Relaxed point defects in Al2SiO5 (P-1)

Each is one defect in a periodic cell, named by the atoms that it adds and removes. Nearby atoms may have rearranged, and its site needn't be the most stable one. Unless it was free, the lattice is the bulk crystal's, which may come from another functional.

One interstitial K atom (Al24KO60Si12, charge +1), loosely relaxed in r2SCAN:
97
Lattice="5.5683 -2.2045 -7.5353 6.9454 6.9929 -0.0011 4.2025 -4.787 7.5352" pbc="T T T"
O 6.374 -2.648 -6.39
O 10.346 1.928 -5.393
Al 9.072 0.361 -5.324
O 7.514 -0.705 -5.19
Si 10.512 3.56 -5.048
O 4.954 -0.572 -4.772
Al 6.282 -2.08 -4.613
K 7.828 2.639 -4.369
O 11.866 3.749 -4.19
O 7.751 -3.141 -4.104
O 9.376 4.199 -4.071
O 8.952 0.788 -3.368
O 11.911 0.989 -3.35
O 6.37 0.93 -3.312
Al 4.937 -0.178 -2.922
Al 10.507 -0.188 -2.891
O 6.219 -1.671 -2.777
Si 13.262 1.308 -2.502
O 9.192 -1.572 -2.386
Si 7.681 1.168 -2.365
Al 10.464 -2.944 -2.262
Al 7.692 -2.756 -2.267
O 3.702 -1.525 -2.332
Al 4.935 -2.923 -2.209
Al 9.128 4.345 -2.234
O 13.271 2.89 -2.055
O 7.681 2.825 -1.985
O 9.035 -4.012 -1.768
O 4.856 2.998 -1.747
O 10.421 3.014 -1.744
O 4.852 0.41 -1.16
O 2.248 0.409 -1.134
O 10.347 0.421 -1.141
O 13.352 0.44 -1.109
O 7.773 0.345 -1.006
O 13.222 -2.104 -0.553
Al 9.114 -0.986 -0.624
Al 14.703 -0.952 -0.649
Al 3.621 -0.949 -0.604
Si 8.994 -5.083 -0.532
O 7.636 -2.16 -0.474
O 10.538 -2.14 -0.474
Si 4.877 1.91 -0.509
Si 10.394 1.933 -0.496
O 9.016 4.876 -0.475
O 5.011 -2.17 -0.379
O 6.369 4.841 -0.405
O 10.332 -4.941 0.348
Si 11.9 -1.964 0.353
O 11.733 2.135 0.399
O 6.187 2.163 0.418
O 7.732 -4.854 0.477
Si 6.35 -1.92 0.495
O 3.588 2.021 0.463
O 9.106 2.123 0.491
Si 7.711 5.053 0.486
Al 2.026 0.906 0.579
Al 13.188 0.976 0.605
Al 7.611 0.961 0.68
O 3.376 -0.44 1.109
O 8.926 -0.45 1.104
O 14.548 -0.42 1.074
O 11.962 -0.519 1.197
O 6.36 -0.416 1.157
O 11.859 -3.282 1.331
O 7.676 3.99 1.739
O 6.342 -2.977 1.754
Al 10.401 -4.203 2.056
O 3.457 -2.882 2.051
O 9.101 -2.892 2.093
Al 4.885 -3.998 2.205
Al 7.671 -4.239 2.272
O 13.073 1.604 2.337
Al 9.034 2.77 2.263
Al 6.25 2.936 2.251
O 7.529 1.554 2.405
Si 3.455 -1.302 2.496
Si 8.978 -1.287 2.499
O 4.98 1.645 2.781
O 10.538 1.731 2.772
Al 6.221 0.149 2.913
Al 11.775 0.39 2.893
O 4.803 -1.005 3.351
O 7.681 -0.956 3.415
O 10.234 -0.783 3.383
O 7.631 -3.876 4.098
O 8.979 3.145 4.1
O 4.991 -3.793 4.176
Al 10.467 2.085 4.615
O 6.187 0.536 4.745
O 11.783 0.526 4.752
Si 6.347 -3.487 5.028
Al 7.695 -0.545 5.233
O 9.212 0.676 5.153
Al 10.477 -0.691 5.365
O 6.325 -1.898 5.468
O 10.347 2.615 6.359

One interstitial K atom (Al24KO60Si12, charge -1), loosely relaxed in r2SCAN:
97
Lattice="5.5683 -2.2045 -7.5353 6.9454 6.9929 -0.0011 4.2025 -4.787 7.5352" pbc="T T T"
O 6.354 -2.635 -6.389
O 10.422 1.965 -5.454
Al 6.221 0.59 -5.397
Al 9.156 0.282 -5.319
O 7.506 -0.734 -5.217
Si 10.484 3.56 -5.06
O 4.918 -0.583 -4.778
Al 6.272 -2.072 -4.626
K 7.901 2.459 -4.17
O 11.828 3.777 -4.185
O 7.737 -3.147 -4.096
O 9.318 4.195 -4.095
O 9.107 0.674 -3.574
O 11.947 0.984 -3.36
O 6.287 0.897 -3.336
Al 4.851 -0.22 -2.922
Al 10.465 -0.174 -2.945
O 6.177 -1.68 -2.78
O 11.742 -1.679 -2.776
Si 13.277 1.32 -2.505
O 9.175 -1.601 -2.376
Al 7.674 -2.729 -2.265
O 3.631 -1.585 -2.345
Al 4.9 -2.939 -2.225
Al 10.44 -2.931 -2.241
Al 9.057 4.307 -2.222
O 13.257 2.9 -2.058
Si 6.906 1.43 -1.865
O 7.633 3.008 -1.922
O 9.015 -4.007 -1.752
O 10.396 2.996 -1.754
O 4.638 0.298 -1.165
O 10.391 0.403 -1.152
O 2.13 0.405 -1.141
O 13.355 0.471 -1.104
O 7.853 0.418 -0.99
Al 9.101 -0.93 -0.659
Al 3.547 -1.004 -0.597
Al 14.673 -0.917 -0.64
Si 5.09 1.856 -0.619
Si 8.994 -5.065 -0.508
O 7.609 -2.13 -0.484
O 13.175 -2.036 -0.537
Si 10.384 1.909 -0.519
O 8.982 4.868 -0.462
O 4.983 -2.195 -0.378
O 10.511 -2.128 -0.449
O 6.337 4.896 -0.386
O 10.321 -4.91 0.378
Si 11.867 -1.958 0.397
O 3.688 1.992 0.432
O 11.724 2.134 0.389
O 7.715 -4.833 0.479
Si 6.325 -1.914 0.485
O 9.133 2.132 0.504
Si 7.682 5.066 0.506
Al 2.071 0.961 0.559
Al 13.168 0.981 0.614
O 6.219 2.219 0.59
Al 7.643 0.973 0.731
O 3.345 -0.471 1.115
O 8.941 -0.456 1.115
O 14.52 -0.376 1.081
O 11.943 -0.512 1.228
O 6.368 -0.419 1.158
O 11.855 -3.267 1.356
O 6.327 -2.974 1.744
O 7.711 4.013 1.765
O 3.462 -2.886 2.055
O 9.081 -2.897 2.101
Al 4.879 -4.01 2.202
Al 7.667 -4.227 2.266
O 13.066 1.611 2.339
Al 9.051 2.768 2.273
Al 6.278 2.937 2.277
Si 3.446 -1.307 2.507
Si 8.995 -1.293 2.51
O 7.622 1.545 2.458
O 5.1 1.555 2.735
O 10.548 1.72 2.775
Al 6.236 0.137 2.923
Al 11.787 0.338 2.911
O 4.795 -1.018 3.359
O 7.693 -0.956 3.425
O 10.275 -0.826 3.39
O 7.581 -3.885 4.093
O 9.01 3.186 4.11
O 4.969 -3.761 4.157
Al 10.482 2.107 4.62
O 11.755 0.597 4.756
Si 6.313 -3.478 5.038
O 9.188 0.745 5.147
Al 7.65 -0.521 5.265
Al 10.418 -0.607 5.374
O 6.285 -1.893 5.479
O 8.959 -1.656 5.805
O 10.339 2.64 6.371

One interstitial K atom (Al24KO60Si12, atomic moments summing to 0.5 μB), loosely relaxed in r2SCAN:
97
Lattice="5.5683 -2.2045 -7.5353 6.9454 6.9929 -0.0011 4.2025 -4.787 7.5352" pbc="T T T"
O 6.367 -2.64 -6.388
Al 6.191 0.584 -5.423
O 10.327 1.942 -5.364
Al 9.059 0.354 -5.338
O 7.517 -0.721 -5.208
Si 10.492 3.575 -5.039
O 4.91 -0.604 -4.791
O 10.52 -0.543 -4.715
Al 6.272 -2.076 -4.62
K 7.858 2.609 -4.336
O 11.85 3.754 -4.184
O 7.74 -3.136 -4.093
O 9.351 4.224 -4.076
O 6.304 0.921 -3.456
O 8.83 0.779 -3.28
O 11.887 0.999 -3.336
Al 4.896 -0.188 -2.942
Al 10.412 -0.147 -2.874
O 6.202 -1.665 -2.779
O 11.74 -1.666 -2.773
Si 13.242 1.313 -2.494
O 9.183 -1.583 -2.363
Al 7.68 -2.742 -2.255
O 3.67 -1.55 -2.334
Al 4.918 -2.922 -2.204
Al 10.452 -2.933 -2.249
Si 7.43 1.231 -2.229
Al 9.09 4.324 -2.223
O 13.259 2.897 -2.052
O 7.722 2.958 -1.997
O 9.023 -4.008 -1.756
O 10.419 3.007 -1.735
O 4.771 0.347 -1.178
O 2.199 0.409 -1.14
O 10.382 0.413 -1.112
O 13.34 0.451 -1.1
O 7.857 0.321 -0.946
Al 3.587 -0.966 -0.604
Al 9.115 -0.984 -0.597
Al 14.69 -0.938 -0.644
Si 5.006 1.872 -0.584
Si 8.987 -5.073 -0.516
O 7.619 -2.163 -0.457
O 13.208 -2.081 -0.541
Si 10.381 1.93 -0.489
O 9.003 4.878 -0.46
O 4.996 -2.175 -0.373
O 10.526 -2.146 -0.449
O 6.351 4.861 -0.39
O 10.319 -4.928 0.37
Si 11.891 -1.965 0.371
O 3.661 2.004 0.43
O 11.72 2.143 0.41
O 7.712 -4.847 0.476
Si 6.331 -1.91 0.503
O 9.104 2.133 0.512
O 6.2 2.183 0.503
Si 7.697 5.061 0.498
Al 2.052 0.938 0.565
Al 13.168 0.98 0.612
Al 7.616 0.962 0.707
O 8.935 -0.451 1.14
O 3.363 -0.45 1.111
O 14.533 -0.41 1.08
O 11.952 -0.519 1.213
O 6.349 -0.41 1.176
O 11.861 -3.291 1.336
O 6.321 -2.97 1.761
O 7.667 4.004 1.759
O 3.442 -2.877 2.064
O 9.065 -2.894 2.082
Al 4.868 -3.995 2.207
Al 7.655 -4.235 2.264
O 13.056 1.613 2.339
Al 9.02 2.777 2.278
Al 6.233 2.941 2.273
O 7.529 1.554 2.442
Si 3.443 -1.295 2.503
Si 8.972 -1.297 2.523
O 10.523 1.735 2.778
Al 6.209 0.167 2.938
Al 11.768 0.386 2.908
O 4.79 -0.995 3.359
O 7.673 -0.952 3.433
O 10.242 -0.8 3.398
O 7.6 -3.88 4.091
O 8.964 3.158 4.111
O 4.969 -3.768 4.17
Al 10.464 2.094 4.623
O 11.761 0.585 4.754
Si 6.326 -3.48 5.03
O 9.199 0.701 5.157
Al 7.679 -0.537 5.252
Al 10.467 -0.663 5.368
O 6.303 -1.894 5.477
O 9.032 -1.741 5.779
O 10.335 2.628 6.367

One interstitial Mg atom (Al24MgO60Si12, charge +2), loosely relaxed in r2SCAN:
97
Lattice="5.5683 -2.2045 -7.5353 6.9454 6.9929 -0.0011 4.2025 -4.787 7.5352" pbc="T T T"
O 6.342 -2.629 -6.374
O 10.407 1.784 -5.516
Al 9.044 0.461 -5.262
Al 6.28 0.732 -5.338
O 7.508 -0.666 -5.154
Si 10.37 3.314 -5.095
O 4.946 -0.508 -4.732
Al 6.286 -2.07 -4.62
O 11.65 3.859 -4.204
Mg 10.283 5.538 -4.22
O 7.729 -3.133 -4.098
O 9.135 3.878 -4.127
O 9.024 0.927 -3.437
O 6.41 1.031 -3.393
O 11.925 0.993 -3.371
Al 10.52 -0.175 -2.905
Al 5.086 -0.045 -2.856
O 6.159 -1.655 -2.789
Si 7.75 1.302 -2.503
Si 13.276 1.302 -2.515
O 3.59 -1.575 -2.361
O 9.197 -1.554 -2.377
Al 7.692 -2.751 -2.262
Al 4.901 -2.936 -2.164
Al 10.469 -2.928 -2.233
Al 8.99 4.166 -2.172
O 7.676 2.886 -2.063
O 13.251 2.9 -2.086
O 9.037 -3.996 -1.738
O 4.83 2.993 -1.74
O 10.4 2.991 -1.733
O 2.223 0.428 -1.118
O 4.796 0.43 -1.146
O 7.793 0.434 -1.119
O 10.371 0.417 -1.144
O 13.367 0.448 -1.11
Al 9.13 -0.965 -0.632
Al 14.691 -0.953 -0.634
Al 3.522 -0.948 -0.617
Si 9.03 -5.064 -0.494
O 7.597 -2.12 -0.49
O 13.193 -2.112 -0.485
Si 4.827 1.942 -0.474
Si 10.393 1.916 -0.479
O 8.975 4.863 -0.464
O 10.552 -2.162 -0.401
O 4.959 -2.134 -0.421
O 6.347 4.842 -0.4
O 10.358 -4.841 0.417
O 6.172 2.153 0.404
O 11.731 2.172 0.409
O 7.733 -4.855 0.495
Si 6.294 -1.878 0.459
Si 11.892 -1.933 0.481
O 3.525 2.101 0.49
O 9.099 2.13 0.485
Si 7.676 5.057 0.508
Al 2.014 0.953 0.616
Al 7.601 0.966 0.619
Al 13.129 0.986 0.586
O 14.495 -0.458 1.143
O 3.346 -0.441 1.111
O 6.347 -0.397 1.135
O 8.929 -0.421 1.094
O 11.923 -0.417 1.152
O 11.91 -2.999 1.74
O 6.274 -2.949 1.72
O 7.662 3.992 1.76
O 9.074 -2.852 2.042
Al 7.69 -3.99 2.146
O 3.447 -2.901 2.07
Al 6.274 2.859 2.228
Al 11.801 2.943 2.233
Al 9.034 2.743 2.271
O 7.538 1.53 2.379
O 13.095 1.576 2.35
Si 3.446 -1.311 2.502
Si 9.007 -1.259 2.49
O 4.971 1.621 2.789
O 10.537 1.653 2.777
Al 6.212 0.139 2.913
Al 11.674 0.133 2.892
O 4.793 -1.013 3.36
O 10.342 -1.005 3.372
O 7.717 -0.941 3.418
O 7.608 -3.926 4.07
O 8.998 3.124 4.108
O 4.99 -3.812 4.168
Al 10.493 2.051 4.627
O 11.778 0.516 4.735
O 6.191 0.534 4.757
Si 6.331 -3.483 5.03
O 9.207 0.656 5.153
Al 10.452 -0.717 5.324
Al 7.675 -0.532 5.266
O 6.323 -1.9 5.457
O 10.368 2.625 6.396

One interstitial Mg atom (Al24MgO60Si12), loosely relaxed in r2SCAN:
97
Lattice="5.5683 -2.2045 -7.5353 6.9454 6.9929 -0.0011 4.2025 -4.787 7.5352" pbc="T T T"
O 6.336 -2.635 -6.398
O 10.421 1.907 -5.456
Al 6.206 0.687 -5.344
O 7.435 -0.717 -5.123
Al 8.908 0.438 -5.12
Si 10.394 3.526 -5.036
O 4.879 -0.603 -4.82
O 10.519 -0.523 -4.682
Al 6.212 -2.065 -4.645
O 11.742 3.777 -4.178
O 7.725 -3.137 -4.106
O 9.105 3.914 -4.145
O 6.307 0.916 -3.525
O 8.865 0.906 -3.338
O 11.918 1.009 -3.329
Al 4.874 -0.237 -3.008
Al 10.422 -0.119 -2.867
O 6.16 -1.678 -2.797
O 11.764 -1.66 -2.774
Si 13.276 1.331 -2.497
O 3.593 -1.587 -2.396
O 9.21 -1.56 -2.366
Si 7.475 1.323 -2.36
Al 7.674 -2.72 -2.276
Al 9.061 4.252 -2.293
Al 4.89 -2.926 -2.209
Al 10.471 -2.919 -2.239
O 13.262 2.909 -2.063
O 7.748 3.004 -2.147
O 9.039 -3.982 -1.75
O 10.417 2.992 -1.739
O 4.875 3.054 -1.729
O 4.732 0.309 -1.241
O 10.446 0.413 -1.117
O 2.202 0.455 -1.103
O 13.368 0.456 -1.108
Si 5.647 1.636 -1.1
O 7.971 0.376 -1.013
Al 14.698 -0.821 -0.681
Al 3.519 -0.95 -0.641
Al 9.142 -0.978 -0.606
Si 9.029 -5.033 -0.491
O 7.605 -2.136 -0.487
O 13.191 -2.109 -0.456
Si 10.404 1.927 -0.491
O 8.947 4.877 -0.5
O 4.967 -2.155 -0.403
O 10.559 -2.161 -0.402
O 6.273 4.832 -0.35
Mg 4.688 3.541 0.205
O 10.352 -4.822 0.407
O 6.153 2.139 0.427
O 11.738 2.178 0.405
O 7.715 -4.86 0.46
Si 6.31 -1.919 0.48
Si 11.852 -1.918 0.533
O 9.127 2.135 0.512
Si 7.678 5.066 0.5
Al 2.099 1.032 0.626
Al 13.148 0.991 0.621
Al 7.679 0.931 0.686
O 3.429 2.218 0.659
O 8.969 -0.453 1.135
O 3.351 -0.442 1.097
O 11.925 -0.397 1.142
O 14.499 -0.432 1.085
O 6.372 -0.415 1.153
O 6.3 -2.986 1.734
O 7.661 3.979 1.744
O 11.823 -2.951 1.794
O 8.999 -2.906 2.046
O 3.454 -2.885 2.072
Al 7.647 -4.244 2.25
Al 11.824 2.95 2.22
Al 9.056 2.766 2.27
O 7.531 1.544 2.414
O 13.081 1.569 2.364
Al 6.273 2.896 2.356
Si 3.437 -1.29 2.49
Si 9.016 -1.33 2.506
O 10.538 1.69 2.778
Al 6.197 0.159 2.918
Al 11.799 0.191 2.899
O 10.362 -0.969 3.348
O 4.788 -0.985 3.351
O 7.73 -0.929 3.421
O 7.606 -3.871 4.087
O 8.988 3.146 4.11
O 4.996 -3.752 4.171
Al 10.533 2.101 4.599
O 11.755 0.611 4.736
Si 6.352 -3.469 5.046
Al 10.503 -0.662 5.209
Al 7.664 -0.516 5.219
O 9.196 0.684 5.159
O 6.333 -1.872 5.461
O 10.382 2.657 6.367

One interstitial Mg atom (Al24MgO60Si12, charge +1, atomic moments summing to 0.6 μB), loosely relaxed in r2SCAN:
97
Lattice="5.5683 -2.2045 -7.5353 6.9454 6.9929 -0.0011 4.2025 -4.787 7.5352" pbc="T T T"
O 6.348 -2.588 -6.369
O 10.416 1.927 -5.489
Al 6.239 0.734 -5.29
Al 9.032 0.757 -5.344
O 7.583 -0.576 -5.176
Si 10.353 3.515 -5.034
O 4.984 -0.553 -4.758
O 10.484 -0.514 -4.729
Al 6.146 -2.139 -4.576
Mg 8.911 -1.686 -4.34
O 9.061 3.836 -4.107
O 11.676 3.779 -4.144
O 7.631 -3.039 -4.019
O 8.989 0.947 -3.441
O 6.364 0.997 -3.362
O 11.941 1.016 -3.378
Al 4.933 -0.154 -2.914
Al 10.569 -0.062 -2.857
O 11.756 -1.636 -2.77
O 6.1 -1.637 -2.738
Si 7.701 1.328 -2.497
Si 13.284 1.309 -2.493
O 3.565 -1.538 -2.405
O 9.2 -1.512 -2.402
Al 9.021 4.261 -2.256
Al 4.835 -2.91 -2.211
Al 10.462 -2.913 -2.178
Al 7.561 -2.822 -2.216
O 7.672 2.909 -2.05
O 13.186 2.879 -2.02
O 9.017 -3.966 -1.716
O 4.836 3.015 -1.733
O 10.37 3.004 -1.721
O 4.775 0.442 -1.153
O 10.356 0.439 -1.13
O 13.361 0.432 -1.109
O 2.203 0.474 -1.113
O 7.793 0.455 -1.11
Al 3.499 -0.903 -0.696
Al 9.06 -0.955 -0.625
Al 14.7 -0.951 -0.622
Si 9.022 -5.056 -0.481
O 7.546 -2.103 -0.473
O 13.164 -2.112 -0.483
Si 4.826 1.944 -0.49
Si 10.39 1.943 -0.464
O 8.985 4.906 -0.469
O 4.931 -2.134 -0.446
O 10.522 -2.128 -0.425
O 6.358 4.858 -0.382
O 10.359 -4.805 0.414
O 11.741 2.143 0.412
O 6.153 2.162 0.424
O 7.733 -4.883 0.493
Si 6.232 -1.916 0.541
Si 11.856 -1.879 0.462
O 9.095 2.125 0.508
O 3.528 2.165 0.481
Si 7.697 5.093 0.516
Al 1.98 1.008 0.601
Al 7.605 0.983 0.623
Al 13.171 0.957 0.622
O 3.365 -0.387 1.102
O 8.938 -0.438 1.112
O 11.91 -0.398 1.141
O 14.488 -0.428 1.106
O 6.405 -0.38 1.173
O 6.332 -3.063 1.749
O 11.841 -2.937 1.725
O 7.685 4.007 1.752
Si 4.097 -1.564 1.993
O 10.42 3.959 2.037
O 9.031 -2.901 2.074
Al 11.849 2.806 2.233
Al 6.259 2.95 2.213
Al 7.685 -4.273 2.27
Al 9.04 2.739 2.295
O 13.114 1.499 2.388
O 7.515 1.572 2.393
Si 9.026 -1.311 2.498
O 10.529 1.613 2.803
Al 11.774 0.129 2.924
Al 6.347 0.191 2.946
O 4.787 -0.899 3.342
O 10.365 -1.013 3.373
O 7.753 -0.915 3.445
O 7.628 -3.864 4.105
O 8.998 3.129 4.121
O 4.988 -3.797 4.158
Al 10.504 2.048 4.629
O 11.75 0.544 4.766
Si 6.334 -3.47 5.01
O 9.199 0.661 5.173
Al 10.465 -0.704 5.32
Al 7.69 -0.531 5.285
O 6.304 -1.875 5.443
O 10.376 2.64 6.388

One interstitial C atom (Al24CO60Si12, charge +2), loosely relaxed in r2SCAN:
97
Lattice="5.5683 -2.2045 -7.5353 6.9454 6.9929 -0.0011 4.2025 -4.787 7.5352" pbc="T T T"
O 6.339 -2.173 -6.15
C 12.579 3.808 -6.037
O 10.435 1.854 -5.509
Al 9.078 0.605 -5.244
Si 10.308 3.432 -5.197
O 7.609 -0.487 -5.122
O 11.957 3.772 -4.829
O 10.508 -0.56 -4.744
O 5.013 -0.498 -4.673
Al 6.475 -1.666 -4.375
O 7.7 -3.041 -4.075
O 9.218 3.883 -4.129
O 9.024 0.958 -3.405
O 11.91 1.003 -3.384
O 6.367 0.991 -3.32
Al 10.488 -0.173 -2.901
Al 4.868 -0.098 -2.851
O 11.723 -1.671 -2.784
O 6.122 -1.674 -2.651
Si 7.728 1.306 -2.479
Si 13.258 1.31 -2.527
O 9.152 -1.564 -2.364
O 3.628 -1.582 -2.315
Al 9.049 4.242 -2.295
Al 10.438 -2.926 -2.228
Al 7.679 -2.8 -2.195
O 7.698 2.906 -2.101
O 13.205 2.911 -2.089
Al 4.905 -2.874 -1.877
O 4.806 2.947 -1.817
O 9.016 -4.024 -1.732
O 10.414 3.008 -1.713
O 4.749 0.418 -1.102
O 7.79 0.429 -1.099
O 10.367 0.404 -1.149
O 2.184 0.462 -1.073
O 13.353 0.459 -1.136
Al 14.618 -0.976 -0.746
Al 9.097 -0.965 -0.627
Al 3.455 -0.924 -0.578
O 6.218 4.65 -0.58
Si 9.042 -5.082 -0.472
O 7.568 -2.145 -0.451
O 13.148 -2.125 -0.542
Si 4.847 1.95 -0.51
Si 10.397 1.899 -0.481
O 8.877 4.857 -0.486
O 10.52 -2.153 -0.406
O 4.914 -2.116 -0.247
Si 7.511 4.646 0.344
O 10.381 -4.773 0.414
Si 11.869 -1.895 0.448
O 6.187 2.143 0.393
O 11.742 2.182 0.388
O 7.756 -4.894 0.514
O 9.106 2.092 0.49
O 3.578 2.203 0.486
Si 6.314 -1.917 0.567
Al 7.594 0.928 0.641
Al 13.158 0.991 0.593
Al 2.114 1.145 0.606
O 14.45 -0.47 0.986
O 3.231 -0.402 1.136
O 8.904 -0.447 1.097
O 11.931 -0.394 1.122
O 6.333 -0.41 1.172
O 11.909 -2.921 1.737
O 7.699 3.802 1.719
O 6.316 -3.006 1.786
O 3.428 -2.887 2.09
O 9.008 -2.892 2.08
Al 10.462 -3.948 2.245
Al 11.819 2.943 2.242
Al 7.67 -4.258 2.292
Al 9.061 2.663 2.291
Al 6.252 2.815 2.276
O 7.519 1.477 2.405
O 13.095 1.544 2.362
Si 3.402 -1.297 2.514
Si 8.987 -1.299 2.487
O 10.544 1.659 2.77
Al 6.2 0.126 2.929
Al 11.79 0.19 2.871
O 10.368 -1.004 3.303
O 4.756 -0.998 3.359
O 7.703 -0.957 3.421
O 7.588 -3.888 4.135
O 8.99 3.137 4.108
O 4.963 -3.806 4.185
Al 10.507 2.038 4.621
O 11.764 0.518 4.705
Si 6.3 -3.48 5.044
O 9.171 0.654 5.066
Al 10.428 -0.76 5.176
Al 7.645 -0.57 5.237
O 6.28 -1.895 5.468
O 10.386 2.584 6.418

One interstitial C atom (Al24CO60Si12, charge +4), loosely relaxed in r2SCAN:
97
Lattice="5.5683 -2.2045 -7.5353 6.9454 6.9929 -0.0011 4.2025 -4.787 7.5352" pbc="T T T"
O 6.368 -2.588 -6.382
O 10.459 1.968 -5.435
Al 9.17 0.682 -5.341
Si 10.381 3.552 -4.999
O 7.554 -0.599 -4.944
Al 6.15 -2.11 -4.655
O 5.056 -0.434 -4.692
O 7.698 -3.121 -4.082
O 9.08 3.88 -4.07
O 11.722 3.877 -4.083
O 8.998 0.749 -3.481
O 11.963 1.083 -3.347
Si 7.814 -0.396 -3.232
O 6.597 1.052 -3.149
Al 4.78 -0.111 -2.892
Al 10.633 -0.051 -2.929
O 11.687 -1.618 -2.76
O 6.451 -1.418 -2.828
Si 13.311 1.326 -2.481
O 3.692 -1.527 -2.371
O 8.947 -1.444 -2.43
Al 10.518 -2.976 -2.278
Al 9.081 4.38 -2.288
Al 7.676 -2.914 -2.183
C 7.268 1.593 -2.112
Al 11.754 3.991 -2.133
O 7.49 2.815 -1.982
O 13.232 2.943 -2.037
O 9.082 -3.971 -1.701
O 4.82 3.03 -1.742
O 10.313 2.992 -1.745
O 7.617 0.674 -1.27
O 10.257 0.398 -1.157
O 4.797 0.465 -1.153
O 2.246 0.444 -1.117
O 13.377 0.48 -1.089
Al 3.578 -0.94 -0.592
Al 14.703 -0.924 -0.605
Si 9.064 -5.08 -0.459
O 10.579 -2.186 -0.451
O 7.634 -2.063 -0.486
O 13.206 -2.094 -0.484
Al 9.223 -1.05 -0.527
Si 10.343 1.918 -0.483
Si 4.815 1.976 -0.477
O 9.002 4.904 -0.505
O 5.02 -2.13 -0.445
O 6.358 4.867 -0.409
O 10.425 -4.862 0.438
O 6.161 2.193 0.409
O 11.705 2.16 0.371
O 7.779 -4.831 0.506
Si 6.328 -1.892 0.502
Si 11.917 -1.896 0.472
O 3.516 2.138 0.514
O 9.058 2.133 0.483
Si 7.701 5.086 0.472
Al 2.074 0.933 0.604
Al 13.16 0.996 0.633
Al 7.587 1.013 0.686
O 3.349 -0.406 1.132
O 6.353 -0.374 1.129
O 8.905 -0.398 1.097
O 11.912 -0.406 1.145
O 14.514 -0.389 1.139
O 6.301 -2.966 1.733
O 11.897 -2.987 1.719
O 7.711 4.046 1.742
Al 10.42 -3.986 2.045
O 3.467 -2.876 2.057
O 9.035 -2.839 2.075
Al 11.818 2.941 2.226
Al 6.306 2.977 2.216
Al 7.641 -4.193 2.26
Al 9.058 2.771 2.28
O 7.538 1.596 2.409
O 13.094 1.58 2.372
Si 3.425 -1.307 2.513
Si 8.989 -1.242 2.523
O 5.027 1.713 2.756
O 10.537 1.683 2.788
Al 6.203 0.209 2.905
Al 11.766 0.18 2.909
O 10.341 -0.967 3.38
O 4.753 -0.941 3.386
O 7.696 -0.867 3.432
O 7.612 -3.827 4.094
O 9.025 3.202 4.125
O 4.983 -3.766 4.184
Al 10.5 2.095 4.623
O 11.758 0.531 4.772
Si 6.327 -3.461 5.037
O 9.173 0.722 5.158
Al 10.395 -0.62 5.297
Al 7.674 -0.49 5.27
O 6.342 -1.876 5.473
O 10.393 2.641 6.4

One interstitial C atom (Al24CO60Si12), loosely relaxed in r2SCAN:
97
Lattice="5.5683 -2.2045 -7.5353 6.9454 6.9929 -0.0011 4.2025 -4.787 7.5352" pbc="T T T"
O 6.342 -2.623 -6.375
O 10.452 1.887 -5.512
Al 9.086 0.528 -5.294
O 7.541 -0.659 -5.181
Si 10.397 3.469 -5.055
O 4.956 -0.515 -4.745
Al 6.215 -2.01 -4.623
O 11.731 3.807 -4.182
O 7.724 -3.118 -4.101
O 9.103 3.837 -4.118
C 6.688 1.254 -3.67
O 9.257 0.964 -3.427
O 11.989 0.979 -3.395
Al 4.699 -0.243 -2.897
Al 10.611 -0.182 -2.928
O 6.153 -1.639 -2.788
O 5.775 1.178 -2.789
Si 13.313 1.312 -2.522
Si 8.027 1.443 -2.489
O 3.586 -1.594 -2.363
O 9.222 -1.541 -2.403
Al 10.47 -2.925 -2.256
Al 7.678 -2.713 -2.284
Al 9.054 4.287 -2.268
Al 4.904 -2.949 -2.241
O 13.275 2.903 -2.09
O 7.775 2.982 -1.971
O 9.034 -3.984 -1.755
O 4.814 3.041 -1.686
O 10.424 2.981 -1.741
O 7.917 0.481 -1.155
O 4.639 0.334 -1.053
O 2.135 0.425 -1.114
O 10.45 0.408 -1.15
O 13.386 0.458 -1.123
Al 9.16 -0.952 -0.656
Al 14.702 -0.951 -0.651
O 13.197 -2.072 -0.552
Al 3.533 -1.025 -0.568
Si 9.019 -5.069 -0.522
O 7.619 -2.099 -0.519
Si 4.828 1.874 -0.51
Si 10.451 1.915 -0.485
O 8.988 4.87 -0.471
O 4.985 -2.191 -0.414
O 10.569 -2.154 -0.436
O 6.364 4.857 -0.41
O 10.367 -4.855 0.361
Si 11.921 -1.908 0.431
O 6.189 2.111 0.353
O 11.777 2.159 0.403
O 7.744 -4.872 0.475
Si 6.327 -1.941 0.466
O 3.549 2.092 0.484
O 9.15 2.114 0.477
Si 7.691 5.072 0.498
Al 2.048 0.94 0.617
Al 7.632 0.955 0.591
Al 13.188 0.955 0.619
O 3.333 -0.467 1.129
O 6.384 -0.435 1.118
O 8.962 -0.439 1.084
O 11.937 -0.42 1.13
O 14.503 -0.443 1.092
O 11.966 -3.021 1.608
O 6.309 -3.006 1.721
O 7.7 3.979 1.723
Al 10.465 -4.057 2.043
O 8.998 -2.893 1.996
O 3.466 -2.91 2.068
Al 7.667 -4.239 2.25
Al 6.281 2.901 2.19
Al 11.833 2.911 2.224
O 7.552 1.534 2.341
Al 9.061 2.725 2.25
O 13.101 1.537 2.366
Si 3.438 -1.323 2.516
Si 9.026 -1.317 2.469
O 5.018 1.633 2.743
O 10.546 1.634 2.758
Al 6.238 0.139 2.875
Al 11.802 0.141 2.896
O 4.801 -1.003 3.346
O 10.385 -1.052 3.355
O 7.749 -0.933 3.405
O 7.504 -3.916 4.084
O 9.021 3.122 4.087
O 4.93 -3.785 4.163
Al 10.497 2.03 4.598
O 6.213 0.528 4.724
O 11.764 0.543 4.733
Si 6.267 -3.491 5.041
O 9.225 0.654 5.13
Al 7.694 -0.548 5.244
Al 10.48 -0.712 5.345
O 6.306 -1.895 5.448
O 10.365 2.625 6.362
